Relaxed structures from a DFT study of In at the Σ3 (111)[1-10] symmetric tilt grain boundary in fcc Cu

They can include metastable forms and reference structures, such as a clean host or a free molecule. Learned potentials proposed many of the starting structures, and made any amorphous part.

A periodic cell (143 Cu and 1 In atoms), relaxed in r2SCAN with the first 12 atoms held:
144
Lattice="7.5851 -4.3793 0 7.5851 4.3793 0 0 0 24.7719" pbc="T T T"
Cu 5.057 -2.19 0
Cu 7.585 -2.19 0
Cu 10.113 -2.19 0
Cu 1.264 0 0
Cu 3.793 0 0
Cu 6.321 0 0
Cu 8.849 0 0
Cu 11.378 0 0
Cu 13.906 0 0
Cu 5.057 2.19 0
Cu 7.585 2.19 0
Cu 10.113 2.19 0
Cu 6.313 -2.915 2.061
Cu 8.843 -2.916 2.059
Cu 2.522 -0.726 2.059
Cu 5.05 -0.726 2.061
Cu 7.579 -0.727 2.061
Cu 10.108 -0.727 2.061
Cu 12.636 -0.726 2.061
Cu 3.788 1.464 2.061
Cu 6.316 1.463 2.061
Cu 8.843 1.462 2.061
Cu 11.371 1.463 2.061
Cu 7.579 3.653 2.059
Cu 7.572 -3.642 4.111
Cu 3.779 -1.452 4.115
Cu 6.307 -1.452 4.118
Cu 8.838 -1.454 4.115
Cu 11.368 -1.452 4.119
Cu 2.517 0.738 4.112
Cu 5.047 0.738 4.119
Cu 7.574 0.735 4.119
Cu 10.101 0.735 4.119
Cu 12.628 0.738 4.118
Cu 6.31 2.927 4.115
Cu 8.837 2.925 4.112
Cu 5.033 -2.176 6.175
Cu 7.566 -2.18 6.169
Cu 10.1 -2.18 6.17
Cu 1.247 0.01 6.161
Cu 3.776 0.012 6.169
Cu 6.304 0.01 6.182
Cu 8.833 0.002 6.176
Cu 11.361 0.01 6.182
Cu 13.888 0.012 6.169
Cu 5.047 2.203 6.176
Cu 7.57 2.197 6.17
Cu 10.095 2.198 6.169
Cu 6.284 -2.898 8.219
Cu 8.828 -2.907 8.216
Cu 2.508 -0.718 8.216
Cu 5.029 -0.711 8.24
Cu 7.562 -0.727 8.241
Cu 10.095 -0.727 8.241
Cu 12.628 -0.711 8.241
Cu 3.788 1.481 8.22
Cu 6.31 1.475 8.241
Cu 8.829 1.453 8.22
Cu 11.347 1.474 8.24
Cu 7.564 3.661 8.216
Cu 7.518 -3.611 10.235
Cu 2.542 0.768 10.237
Cu 8.823 2.888 10.237
Cu 8.823 -1.455 10.307
Cu 3.757 -1.439 10.306
Cu 6.277 -1.437 10.3
Cu 11.37 -1.437 10.301
Cu 7.561 0.726 10.301
Cu 10.085 0.726 10.3
Cu 5.047 0.757 10.3
Cu 12.6 0.757 10.3
Cu 6.304 2.94 10.307
Cu 5.018 -2.167 12.386
Cu 7.508 -2.111 12.386
Cu 10.127 -2.111 12.387
In 1.232 0.018 12.386
Cu 3.835 0.029 12.386
Cu 6.289 0.018 12.386
Cu 8.818 0.011 12.387
Cu 11.346 0.019 12.386
Cu 13.8 0.028 12.386
Cu 7.524 2.139 12.387
Cu 10.11 2.139 12.386
Cu 5.032 2.212 12.387
Cu 7.519 -3.611 14.537
Cu 8.824 -1.456 14.466
Cu 3.758 -1.44 14.466
Cu 6.277 -1.437 14.473
Cu 11.37 -1.437 14.472
Cu 7.562 0.725 14.472
Cu 10.086 0.725 14.473
Cu 2.544 0.768 14.535
Cu 5.047 0.757 14.473
Cu 12.6 0.757 14.473
Cu 6.305 2.94 14.466
Cu 8.824 2.888 14.535
Cu 5.029 -0.711 16.532
Cu 7.562 -0.728 16.532
Cu 10.096 -0.728 16.532
Cu 12.629 -0.711 16.532
Cu 6.31 1.474 16.532
Cu 11.348 1.474 16.532
Cu 6.285 -2.899 16.553
Cu 8.83 -2.907 16.557
Cu 2.509 -0.719 16.556
Cu 3.789 1.482 16.552
Cu 8.829 1.452 16.552
Cu 7.565 3.66 16.557
Cu 5.033 -2.176 18.597
Cu 7.566 -2.18 18.603
Cu 10.099 -2.18 18.603
Cu 1.248 0.01 18.611
Cu 3.776 0.013 18.603
Cu 6.304 0.01 18.59
Cu 8.832 0.002 18.597
Cu 11.361 0.01 18.59
Cu 13.889 0.012 18.603
Cu 5.047 2.204 18.597
Cu 7.57 2.197 18.603
Cu 10.094 2.197 18.603
Cu 7.571 -3.641 20.661
Cu 3.778 -1.451 20.657
Cu 6.306 -1.451 20.654
Cu 8.837 -1.454 20.658
Cu 11.367 -1.451 20.654
Cu 2.517 0.738 20.66
Cu 5.046 0.739 20.654
Cu 7.572 0.735 20.654
Cu 10.1 0.735 20.654
Cu 12.627 0.739 20.654
Cu 6.309 2.927 20.657
Cu 8.836 2.926 20.66
Cu 6.313 -2.915 22.711
Cu 8.842 -2.915 22.713
Cu 2.521 -0.726 22.713
Cu 5.049 -0.725 22.711
Cu 7.578 -0.726 22.711
Cu 10.107 -0.726 22.711
Cu 12.635 -0.726 22.711
Cu 3.787 1.465 22.711
Cu 6.315 1.464 22.711
Cu 8.842 1.462 22.711
Cu 11.37 1.464 22.711
Cu 7.578 3.653 22.713

A periodic cell (143 Cu and 1 In atoms), relaxed in r2SCAN with the first 12 atoms held:
144
Lattice="7.5851 -4.3793 0 7.5851 4.3793 0 0 0 24.7719" pbc="T T T"
Cu 5.057 -2.19 0
Cu 7.585 -2.19 0
Cu 10.113 -2.19 0
Cu 1.264 0 0
Cu 3.793 0 0
Cu 6.321 0 0
Cu 8.849 0 0
Cu 11.378 0 0
Cu 13.906 0 0
Cu 5.057 2.19 0
Cu 7.585 2.19 0
Cu 10.113 2.19 0
Cu 6.312 -2.915 2.062
Cu 8.841 -2.915 2.057
Cu 2.522 -0.727 2.058
Cu 5.049 -0.725 2.059
Cu 7.577 -0.725 2.062
Cu 10.107 -0.727 2.059
Cu 12.638 -0.725 2.063
Cu 3.787 1.464 2.058
Cu 6.316 1.465 2.063
Cu 8.843 1.461 2.063
Cu 11.371 1.461 2.063
Cu 7.58 3.654 2.059
Cu 7.57 -3.639 4.113
Cu 3.777 -1.454 4.113
Cu 8.833 -1.452 4.113
Cu 11.367 -1.452 4.113
Cu 6.3 -1.448 4.118
Cu 2.514 0.738 4.105
Cu 5.044 0.74 4.113
Cu 7.572 0.738 4.125
Cu 10.101 0.729 4.119
Cu 12.629 0.738 4.125
Cu 6.315 2.931 4.119
Cu 8.838 2.925 4.113
Cu 5.029 -2.177 6.184
Cu 7.551 -2.17 6.163
Cu 10.095 -2.178 6.159
Cu 1.245 0.01 6.159
Cu 3.775 0.01 6.159
Cu 6.296 0.017 6.184
Cu 8.829 0.001 6.185
Cu 11.363 0.001 6.184
Cu 13.895 0.017 6.185
Cu 5.055 2.209 6.163
Cu 7.577 2.202 6.184
Cu 10.096 2.181 6.163
Cu 6.284 -2.896 8.246
Cu 8.786 -2.883 8.179
Cu 2.507 -0.764 8.181
Cu 5.028 -0.713 8.249
Cu 7.546 -0.71 8.246
Cu 10.092 -0.726 8.249
Cu 12.638 -0.71 8.246
Cu 3.812 1.496 8.181
Cu 6.315 1.483 8.246
Cu 8.83 1.453 8.246
Cu 11.355 1.453 8.246
Cu 7.571 3.666 8.249
Cu 7.483 -3.632 10.326
Cu 3.801 -1.509 10.325
Cu 6.292 -1.443 10.327
Cu 8.783 -1.38 10.326
Cu 11.388 -1.38 10.326
In 2.501 0.746 10.327
Cu 5.103 0.748 10.325
Cu 7.557 0.746 10.327
Cu 10.086 0.744 10.328
Cu 12.614 0.746 10.327
Cu 6.295 2.936 10.328
Cu 8.786 2.871 10.326
Cu 5.038 -2.179 12.413
Cu 7.557 -2.173 12.411
Cu 6.302 0.011 12.413
Cu 8.816 0.035 12.413
Cu 11.345 0.036 12.413
Cu 13.859 0.012 12.413
Cu 5.019 2.206 12.41
Cu 7.538 2.2 12.413
Cu 10.08 2.215 12.41
Cu 10.081 -2.123 12.472
Cu 1.19 -0.004 12.472
Cu 3.801 -0.005 12.474
Cu 7.55 -3.628 14.492
Cu 3.765 -1.455 14.492
Cu 6.29 -1.442 14.481
Cu 8.813 -1.44 14.492
Cu 11.36 -1.44 14.492
Cu 2.502 0.745 14.496
Cu 7.558 0.746 14.484
Cu 10.086 0.74 14.481
Cu 12.615 0.745 14.484
Cu 5.039 0.751 14.492
Cu 6.299 2.938 14.481
Cu 8.823 2.925 14.492
Cu 6.298 -2.905 16.543
Cu 8.828 -2.907 16.545
Cu 2.508 -0.72 16.546
Cu 5.034 -0.717 16.543
Cu 7.561 -0.717 16.543
Cu 10.093 -0.72 16.543
Cu 12.624 -0.717 16.543
Cu 3.773 1.473 16.546
Cu 6.302 1.475 16.543
Cu 8.83 1.469 16.543
Cu 11.355 1.468 16.543
Cu 7.567 3.663 16.543
Cu 5.038 -2.18 18.599
Cu 7.568 -2.179 18.601
Cu 10.097 -2.18 18.601
Cu 1.248 0.01 18.601
Cu 3.775 0.01 18.602
Cu 6.303 0.011 18.599
Cu 8.832 0.009 18.599
Cu 11.361 0.009 18.599
Cu 13.89 0.01 18.599
Cu 5.04 2.2 18.601
Cu 7.569 2.2 18.599
Cu 10.096 2.199 18.601
Cu 7.572 -3.642 20.657
Cu 3.779 -1.452 20.657
Cu 6.307 -1.452 20.656
Cu 8.836 -1.452 20.657
Cu 11.364 -1.452 20.657
Cu 2.515 0.738 20.658
Cu 5.043 0.738 20.657
Cu 7.572 0.738 20.655
Cu 10.1 0.738 20.656
Cu 12.628 0.737 20.655
Cu 6.308 2.927 20.656
Cu 8.835 2.927 20.657
Cu 6.313 -2.916 22.711
Cu 8.842 -2.915 22.712
Cu 2.521 -0.726 22.712
Cu 5.049 -0.725 22.712
Cu 7.578 -0.725 22.711
Cu 10.106 -0.725 22.712
Cu 12.635 -0.726 22.712
Cu 3.785 1.464 22.712
Cu 6.314 1.464 22.711
Cu 8.842 1.464 22.712
Cu 11.37 1.464 22.711
Cu 7.578 3.653 22.712

A slab (143 Cu and 1 In atoms), relaxed in r2SCAN with the first 12 atoms held:
144
Lattice="7.5851 -4.3793 0 7.5851 4.3793 0 0 0 35.64" pbc="T T F"
Cu 5.057 -2.19 18.85
Cu 7.586 -2.19 18.85
Cu 10.114 -2.19 18.85
Cu 1.265 0 18.85
Cu 3.793 0 18.85
Cu 6.322 0 18.85
Cu 8.85 0 18.85
Cu 11.378 0 18.85
Cu 13.907 0 18.85
Cu 5.057 2.189 18.85
Cu 7.586 2.189 18.85
Cu 10.114 2.189 18.85
In 1.269 -0.001 5.812
Cu 5.062 -2.192 6.485
Cu 7.569 -2.155 6.469
Cu 10.137 -2.154 6.47
Cu 3.839 -0.004 6.468
Cu 6.325 -0.001 6.486
Cu 8.853 0 6.485
Cu 11.382 -0.001 6.486
Cu 13.869 -0.003 6.469
Cu 5.06 2.187 6.485
Cu 7.568 2.154 6.471
Cu 10.14 2.154 6.468
Cu 7.596 -3.655 8.516
Cu 3.79 -1.458 8.523
Cu 6.326 -1.464 8.525
Cu 8.853 -1.468 8.522
Cu 11.381 -1.463 8.524
Cu 2.525 0.724 8.514
Cu 5.058 0.729 8.524
Cu 7.59 0.73 8.524
Cu 10.116 0.73 8.525
Cu 12.648 0.729 8.525
Cu 6.331 2.921 8.522
Cu 8.854 2.926 8.515
Cu 6.328 -2.923 10.582
Cu 8.857 -2.923 10.582
Cu 2.536 -0.733 10.582
Cu 5.064 -0.734 10.581
Cu 7.593 -0.733 10.581
Cu 10.12 -0.734 10.582
Cu 12.649 -0.735 10.581
Cu 3.8 1.456 10.584
Cu 6.328 1.457 10.582
Cu 8.857 1.456 10.584
Cu 11.385 1.456 10.581
Cu 7.592 3.646 10.583
Cu 5.06 -2.191 12.649
Cu 7.588 -2.19 12.648
Cu 10.116 -2.19 12.647
Cu 1.267 -0.001 12.647
Cu 3.795 -0.001 12.649
Cu 6.323 -0.001 12.646
Cu 8.852 -0.001 12.648
Cu 11.38 -0.001 12.646
Cu 13.908 -0.001 12.648
Cu 5.059 2.188 12.648
Cu 7.587 2.188 12.647
Cu 10.117 2.189 12.649
Cu 7.585 -3.649 14.714
Cu 3.794 -1.46 14.715
Cu 6.322 -1.459 14.715
Cu 8.85 -1.459 14.715
Cu 11.378 -1.46 14.715
Cu 2.529 0.73 14.714
Cu 5.059 0.73 14.715
Cu 7.585 0.73 14.715
Cu 10.115 0.729 14.715
Cu 12.642 0.729 14.715
Cu 6.321 2.919 14.715
Cu 8.85 2.919 14.714
Cu 6.319 -2.918 16.778
Cu 8.848 -2.918 16.778
Cu 2.527 -0.729 16.778
Cu 5.055 -0.729 16.779
Cu 7.583 -0.729 16.78
Cu 10.113 -0.729 16.78
Cu 12.641 -0.728 16.78
Cu 3.792 1.461 16.779
Cu 6.32 1.461 16.78
Cu 8.848 1.46 16.778
Cu 11.376 1.461 16.779
Cu 7.584 3.65 16.778
Cu 6.323 -2.92 20.92
Cu 8.852 -2.921 20.92
Cu 2.531 -0.731 20.919
Cu 5.059 -0.731 20.92
Cu 7.588 -0.731 20.92
Cu 10.116 -0.731 20.92
Cu 12.644 -0.731 20.92
Cu 3.795 1.459 20.921
Cu 6.323 1.459 20.92
Cu 8.851 1.459 20.921
Cu 11.38 1.459 20.92
Cu 7.588 3.648 20.919
Cu 7.588 -3.651 22.986
Cu 3.796 -1.461 22.986
Cu 6.324 -1.461 22.986
Cu 8.852 -1.461 22.986
Cu 11.381 -1.461 22.986
Cu 2.531 0.729 22.986
Cu 5.06 0.729 22.986
Cu 7.588 0.729 22.986
Cu 10.117 0.729 22.986
Cu 12.645 0.729 22.986
Cu 6.325 2.919 22.986
Cu 8.853 2.919 22.986
Cu 5.06 -2.191 25.051
Cu 7.588 -2.19 25.052
Cu 10.117 -2.19 25.051
Cu 1.268 -0.001 25.052
Cu 3.796 -0.001 25.051
Cu 6.324 0 25.051
Cu 8.852 -0.001 25.051
Cu 11.381 -0.001 25.051
Cu 13.909 -0.001 25.051
Cu 5.06 2.189 25.051
Cu 7.588 2.189 25.051
Cu 10.117 2.189 25.051
Cu 6.323 -2.919 27.111
Cu 8.851 -2.919 27.111
Cu 2.53 -0.73 27.111
Cu 5.059 -0.73 27.111
Cu 7.587 -0.73 27.11
Cu 10.115 -0.729 27.111
Cu 12.644 -0.73 27.11
Cu 3.794 1.46 27.11
Cu 6.322 1.46 27.11
Cu 8.851 1.46 27.11
Cu 11.38 1.46 27.111
Cu 7.587 3.65 27.111
Cu 7.589 -3.65 29.155
Cu 3.797 -1.461 29.154
Cu 6.325 -1.461 29.154
Cu 8.853 -1.461 29.153
Cu 11.382 -1.461 29.153
Cu 2.533 0.729 29.154
Cu 5.061 0.729 29.153
Cu 7.589 0.729 29.153
Cu 10.118 0.729 29.153
Cu 12.646 0.729 29.154
Cu 6.325 2.919 29.153
Cu 8.854 2.919 29.154

A slab (144 Cu and 1 In atoms), relaxed in r2SCAN with the first 12 atoms held:
145
Lattice="7.5851 -4.3793 0 7.5851 4.3793 0 0 0 35.64" pbc="T T F"
Cu 5.057 -2.19 18.85
Cu 7.586 -2.19 18.85
Cu 10.114 -2.19 18.85
Cu 1.265 0 18.85
Cu 3.793 0 18.85
Cu 6.322 0 18.85
Cu 8.85 0 18.85
Cu 11.378 0 18.85
Cu 13.907 0 18.85
Cu 5.057 2.189 18.85
Cu 7.586 2.189 18.85
Cu 10.114 2.189 18.85
Cu 5.06 -2.188 6.482
Cu 7.588 -2.188 6.483
Cu 10.117 -2.188 6.483
Cu 1.267 0.002 6.482
Cu 3.796 0.002 6.483
Cu 6.324 0.002 6.484
Cu 8.852 0.002 6.483
Cu 11.381 0.002 6.484
Cu 13.909 0.002 6.483
Cu 5.06 2.191 6.483
Cu 7.588 2.191 6.483
Cu 10.117 2.191 6.483
Cu 7.587 -3.647 8.524
Cu 3.794 -1.457 8.524
Cu 6.323 -1.458 8.524
Cu 8.851 -1.457 8.524
Cu 11.379 -1.457 8.524
Cu 2.53 0.732 8.524
Cu 5.058 0.732 8.524
Cu 7.587 0.732 8.524
Cu 10.115 0.732 8.524
Cu 12.644 0.732 8.524
Cu 6.323 2.922 8.524
Cu 8.851 2.922 8.524
Cu 6.325 -2.919 10.583
Cu 8.854 -2.919 10.583
Cu 2.532 -0.729 10.583
Cu 5.061 -0.729 10.583
Cu 7.589 -0.729 10.583
Cu 10.118 -0.729 10.583
Cu 12.646 -0.729 10.583
Cu 3.797 1.46 10.583
Cu 6.325 1.46 10.583
Cu 8.853 1.461 10.584
Cu 11.382 1.46 10.583
Cu 7.589 3.65 10.583
Cu 5.059 -2.189 12.648
Cu 7.588 -2.189 12.648
Cu 10.116 -2.189 12.648
Cu 1.267 0.001 12.649
Cu 3.795 0.001 12.648
Cu 6.323 0.001 12.649
Cu 8.852 0.001 12.648
Cu 11.38 0.001 12.649
Cu 13.909 0.001 12.648
Cu 5.059 2.191 12.648
Cu 7.588 2.191 12.649
Cu 10.116 2.191 12.648
Cu 7.585 -3.648 14.716
Cu 3.793 -1.458 14.715
Cu 6.321 -1.459 14.715
Cu 8.85 -1.458 14.715
Cu 11.378 -1.458 14.715
Cu 2.529 0.732 14.715
Cu 5.057 0.732 14.715
Cu 7.586 0.732 14.715
Cu 10.113 0.732 14.715
Cu 12.643 0.732 14.715
Cu 6.321 2.921 14.715
Cu 8.85 2.921 14.715
Cu 6.319 -2.918 16.78
Cu 8.848 -2.917 16.779
Cu 2.527 -0.728 16.779
Cu 5.056 -0.728 16.779
Cu 7.584 -0.728 16.779
Cu 10.112 -0.728 16.779
Cu 12.64 -0.728 16.779
Cu 3.791 1.462 16.78
Cu 6.319 1.462 16.779
Cu 8.848 1.461 16.78
Cu 11.376 1.461 16.779
Cu 7.583 3.651 16.779
Cu 6.323 -2.92 20.918
Cu 8.852 -2.92 20.918
Cu 2.53 -0.73 20.918
Cu 5.059 -0.731 20.922
Cu 7.588 -0.729 20.922
Cu 10.115 -0.73 20.922
Cu 12.644 -0.731 20.922
Cu 3.795 1.46 20.918
Cu 6.322 1.46 20.922
Cu 8.851 1.459 20.918
Cu 11.381 1.459 20.922
Cu 7.588 3.649 20.918
Cu 7.588 -3.649 22.984
Cu 3.794 -1.458 22.985
Cu 6.324 -1.461 22.987
Cu 8.852 -1.463 22.986
Cu 11.381 -1.461 22.987
Cu 2.532 0.73 22.984
Cu 5.059 0.73 22.987
Cu 7.59 0.731 22.987
Cu 10.116 0.731 22.987
Cu 12.646 0.731 22.987
Cu 6.326 2.921 22.986
Cu 8.852 2.919 22.983
Cu 1.269 0 25.044
Cu 8.854 -0.006 25.049
Cu 5.067 2.192 25.049
Cu 5.057 -2.187 25.05
Cu 7.588 -2.191 25.053
Cu 10.12 -2.191 25.052
Cu 3.798 0.001 25.052
Cu 6.326 0 25.052
Cu 11.383 0 25.052
Cu 13.911 0.001 25.053
Cu 7.591 2.188 25.052
Cu 10.117 2.188 25.052
Cu 6.316 -2.914 27.103
Cu 8.852 -2.921 27.106
Cu 2.528 -0.727 27.105
Cu 5.056 -0.727 27.116
Cu 7.588 -0.732 27.116
Cu 10.116 -0.732 27.116
Cu 12.647 -0.727 27.116
Cu 3.802 1.466 27.102
Cu 6.326 1.463 27.116
Cu 8.851 1.452 27.101
Cu 11.377 1.463 27.116
Cu 7.59 3.652 27.105
Cu 7.567 -3.636 29.146
Cu 2.556 0.744 29.145
Cu 8.854 2.892 29.144
Cu 3.79 -1.455 29.173
Cu 6.319 -1.457 29.157
Cu 8.854 -1.467 29.173
Cu 11.39 -1.457 29.156
Cu 5.067 0.735 29.156
Cu 7.592 0.723 29.156
Cu 10.117 0.722 29.156
Cu 12.641 0.735 29.157
Cu 6.332 2.924 29.173
In 1.274 -0.007 31.374

A slab (144 Cu and 1 In atoms), relaxed in r2SCAN with the first 12 atoms held:
145
Lattice="7.5851 -4.3793 0 7.5851 4.3793 0 0 0 35.64" pbc="T T F"
Cu 5.057 -2.19 18.85
Cu 7.586 -2.19 18.85
Cu 10.114 -2.19 18.85
Cu 1.265 0 18.85
Cu 3.793 0 18.85
Cu 6.322 0 18.85
Cu 8.85 0 18.85
Cu 11.378 0 18.85
Cu 13.907 0 18.85
Cu 5.057 2.189 18.85
Cu 7.586 2.189 18.85
Cu 10.114 2.189 18.85
Cu 5.059 -2.188 6.483
Cu 7.588 -2.188 6.483
Cu 10.117 -2.188 6.483
Cu 1.267 0.001 6.483
Cu 3.796 0.001 6.482
Cu 6.324 0.001 6.483
Cu 8.852 0.001 6.483
Cu 11.381 0.001 6.484
Cu 13.909 0.001 6.483
Cu 5.06 2.191 6.484
Cu 7.588 2.191 6.484
Cu 10.117 2.191 6.483
Cu 7.587 -3.647 8.524
Cu 3.794 -1.458 8.524
Cu 6.322 -1.458 8.524
Cu 8.851 -1.458 8.524
Cu 11.379 -1.458 8.524
Cu 2.53 0.732 8.524
Cu 5.058 0.732 8.524
Cu 7.587 0.732 8.524
Cu 10.115 0.732 8.524
Cu 12.644 0.732 8.524
Cu 6.322 2.922 8.524
Cu 8.851 2.921 8.524
Cu 6.325 -2.919 10.583
Cu 8.854 -2.919 10.584
Cu 2.532 -0.73 10.583
Cu 5.061 -0.73 10.583
Cu 7.589 -0.73 10.583
Cu 10.118 -0.73 10.583
Cu 12.646 -0.73 10.584
Cu 3.797 1.46 10.583
Cu 6.325 1.46 10.583
Cu 8.853 1.46 10.584
Cu 11.382 1.46 10.583
Cu 7.589 3.65 10.583
Cu 5.059 -2.189 12.648
Cu 7.588 -2.189 12.649
Cu 10.116 -2.189 12.649
Cu 1.267 0.001 12.649
Cu 3.795 0.001 12.648
Cu 6.324 0.001 12.648
Cu 8.852 0 12.648
Cu 11.38 0.001 12.648
Cu 13.909 0.001 12.648
Cu 5.059 2.19 12.648
Cu 7.587 2.19 12.648
Cu 10.116 2.19 12.648
Cu 7.585 -3.648 14.716
Cu 3.793 -1.458 14.715
Cu 6.321 -1.458 14.715
Cu 8.85 -1.458 14.716
Cu 11.379 -1.458 14.715
Cu 2.529 0.731 14.716
Cu 5.057 0.731 14.715
Cu 7.586 0.731 14.715
Cu 10.114 0.731 14.715
Cu 12.642 0.731 14.715
Cu 6.321 2.921 14.715
Cu 8.85 2.92 14.715
Cu 6.319 -2.918 16.779
Cu 8.848 -2.918 16.779
Cu 2.527 -0.729 16.779
Cu 5.055 -0.728 16.78
Cu 7.583 -0.728 16.779
Cu 10.112 -0.728 16.779
Cu 12.641 -0.728 16.781
Cu 3.791 1.462 16.779
Cu 6.319 1.462 16.778
Cu 8.848 1.461 16.78
Cu 11.376 1.461 16.778
Cu 7.584 3.651 16.78
Cu 6.323 -2.919 20.919
Cu 8.851 -2.92 20.918
Cu 2.53 -0.73 20.919
Cu 5.058 -0.73 20.92
Cu 7.587 -0.73 20.919
Cu 10.116 -0.73 20.919
Cu 12.644 -0.73 20.92
Cu 3.794 1.46 20.919
Cu 6.323 1.46 20.924
Cu 8.851 1.459 20.92
Cu 11.38 1.46 20.924
Cu 7.587 3.649 20.919
Cu 7.588 -3.649 22.983
Cu 3.794 -1.458 22.987
Cu 6.323 -1.459 22.985
Cu 8.852 -1.46 22.983
Cu 11.381 -1.459 22.985
Cu 2.531 0.73 22.983
Cu 5.057 0.731 22.987
Cu 7.589 0.728 22.987
Cu 10.116 0.728 22.987
Cu 12.647 0.731 22.987
Cu 6.325 2.922 22.988
Cu 8.852 2.919 22.985
Cu 7.587 -2.188 25.046
Cu 10.12 -2.188 25.046
Cu 1.268 -0.002 25.046
Cu 5.059 -2.188 25.052
Cu 3.794 0.002 25.054
Cu 6.322 0.002 25.052
Cu 8.854 -0.003 25.052
Cu 11.385 0.001 25.051
Cu 13.913 0.002 25.053
Cu 5.063 2.192 25.052
Cu 7.59 2.187 25.052
Cu 10.117 2.187 25.051
Cu 6.322 -2.914 27.108
Cu 8.851 -2.917 27.094
Cu 2.527 -0.731 27.107
Cu 5.056 -0.726 27.115
Cu 7.583 -0.728 27.106
Cu 10.119 -0.728 27.106
Cu 12.645 -0.726 27.115
Cu 3.795 1.466 27.107
Cu 6.322 1.462 27.115
Cu 8.851 1.46 27.115
Cu 11.38 1.462 27.115
Cu 7.589 3.648 27.108
Cu 7.569 -3.66 29.147
Cu 8.853 -1.432 29.142
Cu 2.553 0.719 29.146
Cu 3.8 -1.462 29.157
Cu 6.329 -1.461 29.17
Cu 11.377 -1.461 29.17
Cu 5.065 0.73 29.157
Cu 7.588 0.736 29.157
Cu 10.118 0.735 29.157
Cu 12.642 0.729 29.157
Cu 6.322 2.918 29.157
Cu 8.853 2.925 29.169
In 8.858 -2.899 31.38
